Relaxed surfaces of ScInS2 (P63/mmc)

Miller indices refer to the conventional cell with roughly a = 3.8 Å, c = 14.9 Å. A slab's termination, or an adsorbate's site, needn't be the most stable one. Unless it was free, the lattice is the bulk crystal's, which may come from another functional.

A (0001) slab (4 In, 8 S and 4 Sc atoms), relaxed in r2SCAN with the first 6 atoms held:
16
Lattice="3.7379 0 0 0 6.4742 0 0 0 29.7898" pbc="T T F"
S 1.869 1.079 12.612
S 0 4.316 12.612
In 0 2.158 14.895
In 1.869 5.395 14.895
S 1.869 1.079 17.178
S 0 4.316 17.178
In 1.869 0.968 7.876
S 0 2.135 9.714
S 1.869 5.406 9.755
Sc 1.869 3.253 11.172
Sc 0 6.463 11.17
Sc 0 0.016 18.618
Sc 1.869 3.226 18.62
S 0 2.169 20.035
S 1.869 5.372 20.076
In 0 4.205 21.914

A (0001) slab (2 In, 4 S and 2 Sc atoms), relaxed in r2SCAN with the first 3 atoms held:
8
Lattice="3.7379 0 0 -1.8689 3.2371 0 0 0 27.5072" pbc="T T F"
In 1.869 1.079 12.612
S 0 2.158 14.895
Sc 0 0 16.335
S 1.869 1.079 7.877
Sc 0 0 9.093
S 0 2.158 10.757
S 1.869 1.079 17.867
In 0 2.158 19.91
